Relaxed crystal structures

Cu2HgSnSe3S (Cm), relaxed in r2SCANh:
{"group": "Cm", "cell": {"a": 8.17, "b": 8.195, "c": 6.963, "beta": 125.58}, "sites": [["Cu", "4b", 0, 0.2356, 0], ["Hg", "2a", 0.4897, 0, 0.4818], ["Sn", "2a", 0.9982, 0, 0.4841], ["Se", "2a", 0.6131, 0, 0.2017], ["Se", "4b", 0.1354, 0.2424, 0.7678], ["S", "2a", 0.099, 0, 0.2142]]}

Cu12Hg5BeSn6Se18S6 (P1), relaxed in r2SCANh:
{"group": "P1", "cell": {"a": 11.477, "b": 10.617, "c": 11.381, "alpha": 57.8, "beta": 89.86, "gamma": 105.38}, "sites": [["Be", "1a", -0.0017, 0.0047, -0.0017], ["Hg", "1a", 0.5006, -0.0004, -0.0017], ["Hg", "1a", 0.3377, 0.3436, 0.33], ["Hg", "1a", 0.8319, 0.3332, 0.3343], ["Hg", "1a", 0.1672, 0.6671, 0.6641], ["Hg", "1a", 0.6629, 0.6548, 0.6735], ["Sn", "1a", 0.1631, 0.6662, 0.1707], ["Sn", "1a", 0.6785, 0.6709, 0.1635], ["Sn", "1a", 0.5029, 0.9946, 0.5041], ["Sn", "1a", 0.0025, 0.9955, 0.5029], ["Sn", "1a", 0.3268, 0.3201, 0.8384], ["Sn", "1a", 0.8422, 0.3243, 0.8431], ["Cu", "1a", 0.0701, 0.3116, 0.6106], ["Cu", "1a", 0.5766, 0.3221, 0.5995], ["Cu", "1a", 0.4034, 0.6561, 0.9313], ["Cu", "1a", 0.913, 0.6664, 0.9321], ["Cu", "1a", 0.2357, 0.9942, 0.2561], ["Cu", "1a", 0.7453, 0.9862, 0.2623], ["Cu", "1a", 0.7697, 0.009, 0.7611], ["Cu", "1a", 0.2515, 0.0055, 0.7613], ["Cu", "1a", 0.094, 0.3362, 0.0868], ["Cu", "1a", 0.5917, 0.3407, 0.0892], ["Cu", "1a", 0.9267, 0.6825, 0.4112], ["Cu", "1a", 0.4297, 0.6787, 0.4182], ["Se", "1a", 0.0761, 0.8483, 0.9562], ["Se", "1a", 0.588, 0.8237, 0.9459], ["Se", "1a", 0.4183, 0.158, 0.2815], ["Se", "1a", 0.921, 0.1589, 0.2812], ["Se", "1a", 0.2549, 0.4918, 0.6113], ["Se", "1a", 0.7607, 0.4865, 0.6168], ["Se", "1a", 0.1496, 0.1501, 0.0497], ["Se", "1a", 0.6727, 0.1695, 0.058], ["Se", "1a", 0.5161, 0.511, 0.3871], ["Se", "1a", 0.0045, 0.4985, 0.3974], ["Se", "1a", 0.3368, 0.8385, 0.7244], ["Se", "1a", 0.8381, 0.834, 0.7232], ["Se", "1a", 0.8513, 0.8506, 0.1998], ["Se", "1a", 0.3289, 0.8284, 0.2282], ["Se", "1a", 0.1637, 0.1621, 0.5598], ["Se", "1a", 0.6646, 0.1563, 0.5675], ["Se", "1a", 0.9987, 0.4989, 0.8968], ["Se", "1a", 0.4864, 0.485, 0.9], ["S", "1a", 0.926, 0.1478, 0.813], ["S", "1a", 0.4134, 0.1704, 0.7797], ["S", "1a", 0.2422, 0.5081, 0.1131], ["S", "1a", 0.7486, 0.5049, 0.1126], ["S", "1a", 0.0807, 0.8389, 0.4463], ["S", "1a", 0.5845, 0.8376, 0.448]]}

Cu12Hg5BeSn6Se18S6 (P1), relaxed in HSEsol:
{"group": "P1", "cell": {"a": 11.39, "b": 10.531, "c": 11.301, "alpha": 57.75, "beta": 89.86, "gamma": 105.35}, "sites": [["Be", "1a", -0.0019, 0.0043, -0.0015], ["Hg", "1a", 0.5004, -0.0004, -0.002], ["Hg", "1a", 0.3374, 0.3433, 0.3296], ["Hg", "1a", 0.8322, 0.3332, 0.3339], ["Hg", "1a", 0.1672, 0.6669, 0.6643], ["Hg", "1a", 0.6632, 0.655, 0.6733], ["Sn", "1a", 0.1632, 0.6666, 0.1707], ["Sn", "1a", 0.6784, 0.671, 0.1636], ["Sn", "1a", 0.5029, 0.9949, 0.5045], ["Sn", "1a", 0.0025, 0.9953, 0.5034], ["Sn", "1a", 0.3267, 0.3199, 0.8391], ["Sn", "1a", 0.8421, 0.3239, 0.8435], ["Cu", "1a", 0.0703, 0.3126, 0.6096], ["Cu", "1a", 0.5764, 0.3227, 0.599], ["Cu", "1a", 0.4044, 0.6566, 0.9309], ["Cu", "1a", 0.9135, 0.6663, 0.9319], ["Cu", "1a", 0.2362, 0.9947, 0.2561], ["Cu", "1a", 0.7454, 0.986, 0.2625], ["Cu", "1a", 0.7695, 0.0092, 0.7603], ["Cu", "1a", 0.2512, 0.0052, 0.761], ["Cu", "1a", 0.0941, 0.3355, 0.087], ["Cu", "1a", 0.592, 0.3406, 0.0888], ["Cu", "1a", 0.9261, 0.6824, 0.4113], ["Cu", "1a", 0.429, 0.6781, 0.4184], ["Se", "1a", 0.0761, 0.8484, 0.9563], ["Se", "1a", 0.5882, 0.8247, 0.9458], ["Se", "1a", 0.4185, 0.1586, 0.2818], ["Se", "1a", 0.9208, 0.159, 0.2817], ["Se", "1a", 0.2546, 0.4919, 0.6119], ["Se", "1a", 0.7604, 0.4866, 0.6174], ["Se", "1a", 0.1492, 0.1494, 0.05], ["Se", "1a", 0.6721, 0.1685, 0.0579], ["Se", "1a", 0.5152, 0.5106, 0.3865], ["Se", "1a", 0.0039, 0.4985, 0.3968], ["Se", "1a", 0.3363, 0.8381, 0.724], ["Se", "1a", 0.8376, 0.8333, 0.7231], ["Se", "1a", 0.8512, 0.8508, 0.1998], ["Se", "1a", 0.3294, 0.8292, 0.2274], ["Se", "1a", 0.1642, 0.1632, 0.5587], ["Se", "1a", 0.6651, 0.1574, 0.5663], ["Se", "1a", 0.9992, 0.4989, 0.8962], ["Se", "1a", 0.4872, 0.4856, 0.8992], ["S", "1a", 0.9261, 0.1482, 0.8131], ["S", "1a", 0.4134, 0.1699, 0.781], ["S", "1a", 0.2426, 0.508, 0.1142], ["S", "1a", 0.749, 0.5045, 0.1138], ["S", "1a", 0.081, 0.8381, 0.4478], ["S", "1a", 0.5843, 0.8368, 0.4499]]}

Cu12Hg5InSn5BSe18S6 (P1), relaxed in r2SCANh:
{"group": "P1", "cell": {"a": 11.433, "b": 10.595, "c": 11.406, "alpha": 57.53, "beta": 89.95, "gamma": 105.41}, "sites": [["B", "1a", -0.0015, 0.0053, -0.0035], ["Hg", "1a", 0.5074, 0.008, -0.0046], ["Hg", "1a", 0.3414, 0.3466, 0.3301], ["Hg", "1a", 0.8297, 0.3306, 0.3361], ["Hg", "1a", 0.1628, 0.6649, 0.6687], ["Hg", "1a", 0.662, 0.6422, 0.6772], ["Sn", "1a", 0.1615, 0.6642, 0.1751], ["Sn", "1a", 0.6806, 0.6742, 0.1577], ["Sn", "1a", 0.5034, 0.9943, 0.5055], ["Sn", "1a", 0.0015, 0.9931, 0.5042], ["Sn", "1a", 0.3251, 0.3198, 0.8344], ["In", "1a", 0.8452, 0.3285, 0.8447], ["Cu", "1a", 0.0718, 0.3052, 0.6197], ["Cu", "1a", 0.5789, 0.324, 0.5987], ["Cu", "1a", 0.4006, 0.657, 0.9302], ["Cu", "1a", 0.9126, 0.672, 0.9318], ["Cu", "1a", 0.2342, 0.9927, 0.2544], ["Cu", "1a", 0.7455, 0.9902, 0.2622], ["Cu", "1a", 0.7747, 0.0044, 0.769], ["Cu", "1a", 0.2484, 0.0088, 0.761], ["Cu", "1a", 0.0917, 0.3355, 0.0864], ["Cu", "1a", 0.5902, 0.3395, 0.0893], ["Cu", "1a", 0.9282, 0.685, 0.4066], ["Cu", "1a", 0.4309, 0.683, 0.4149], ["Se", "1a", 0.0707, 0.8589, 0.9591], ["Se", "1a", 0.5865, 0.825, 0.9437], ["Se", "1a", 0.4163, 0.158, 0.2826], ["Se", "1a", 0.9215, 0.1589, 0.2817], ["Se", "1a", 0.2547, 0.4959, 0.6085], ["Se", "1a", 0.7638, 0.4883, 0.6126], ["Se", "1a", 0.1394, 0.1411, 0.0459], ["Se", "1a", 0.6725, 0.1699, 0.0599], ["Se", "1a", 0.5207, 0.517, 0.3841], ["Se", "1a", 0.0031, 0.4939, 0.402], ["Se", "1a", 0.3353, 0.8411, 0.7242], ["Se", "1a", 0.8353, 0.8317, 0.7224], ["Se", "1a", 0.8622, 0.8622, 0.1853], ["Se", "1a", 0.3298, 0.8309, 0.225], ["Se", "1a", 0.1636, 0.1639, 0.5572], ["Se", "1a", 0.6658, 0.1548, 0.5709], ["Se", "1a", 1.0012, 0.5057, 0.8993], ["Se", "1a", 0.481, 0.4816, 0.9025], ["S", "1a", 0.9342, 0.1336, 0.83], ["S", "1a", 0.4139, 0.1714, 0.7775], ["S", "1a", 0.2411, 0.5081, 0.1143], ["S", "1a", 0.7482, 0.5037, 0.1124], ["S", "1a", 0.0809, 0.839, 0.4456], ["S", "1a", 0.5851, 0.836, 0.451]]}

Cu12Hg5Sn6BPSe18S5 (P1), relaxed in r2SCANh:
{"group": "P1", "cell": {"a": 11.437, "b": 10.601, "c": 11.399, "alpha": 57.44, "beta": 90.04, "gamma": 105.39}, "sites": [["B", "1a", -0.0024, 0.0077, -0.0041], ["Hg", "1a", 0.5075, 0.0038, -0.003], ["Hg", "1a", 0.3433, 0.3469, 0.3282], ["Hg", "1a", 0.8306, 0.3291, 0.3402], ["Hg", "1a", 0.1648, 0.6612, 0.6689], ["Hg", "1a", 0.6632, 0.6446, 0.6775], ["Sn", "1a", 0.1612, 0.6651, 0.1736], ["Sn", "1a", 0.6819, 0.6755, 0.1575], ["Sn", "1a", 0.5026, 0.9936, 0.5042], ["Sn", "1a", 0.0024, 0.9944, 0.5041], ["Sn", "1a", 0.3239, 0.3181, 0.835], ["Sn", "1a", 0.8503, 0.3144, 0.8467], ["Cu", "1a", 0.0726, 0.3055, 0.6215], ["Cu", "1a", 0.5791, 0.3218, 0.6002], ["Cu", "1a", 0.3974, 0.6541, 0.9308], ["Cu", "1a", 0.9115, 0.6737, 0.9314], ["Cu", "1a", 0.2331, 0.9913, 0.2557], ["Cu", "1a", 0.7471, 0.9917, 0.2578], ["Cu", "1a", 0.7735, 0.0046, 0.7728], ["Cu", "1a", 0.2482, 0.009, 0.7605], ["Cu", "1a", 0.0894, 0.3354, 0.0838], ["Cu", "1a", 0.591, 0.3444, 0.0875], ["Cu", "1a", 0.9281, 0.6817, 0.4103], ["Cu", "1a", 0.4343, 0.6842, 0.413], ["Se", "1a", 0.0707, 0.8598, 0.9586], ["Se", "1a", 0.5831, 0.8205, 0.9451], ["Se", "1a", 0.4171, 0.1577, 0.28], ["Se", "1a", 0.921, 0.1596, 0.2819], ["Se", "1a", 0.2585, 0.4979, 0.6057], ["Se", "1a", 0.7639, 0.483, 0.6197], ["Se", "1a", 0.1396, 0.1408, 0.0476], ["Se", "1a", 0.6736, 0.1754, 0.0556], ["Se", "1a", 0.5222, 0.5161, 0.3845], ["Se", "1a", 0.0049, 0.4944, 0.4021], ["Se", "1a", 0.3341, 0.8405, 0.7235], ["Se", "1a", 0.8346, 0.8335, 0.7214], ["Se", "1a", 0.8621, 0.8604, 0.1886], ["Se", "1a", 0.33, 0.8306, 0.225], ["Se", "1a", 0.1657, 0.1664, 0.5545], ["Se", "1a", 0.6636, 0.1518, 0.5718], ["Se", "1a", -0.0037, 0.5044, 0.8969], ["Se", "1a", 0.4804, 0.4823, 0.9007], ["P", "1a", 0.9341, 0.1335, 0.8209], ["S", "1a", 0.4137, 0.1701, 0.7789], ["S", "1a", 0.2382, 0.5066, 0.114], ["S", "1a", 0.7494, 0.504, 0.114], ["S", "1a", 0.0803, 0.8379, 0.4475], ["S", "1a", 0.5876, 0.8382, 0.4483]]}
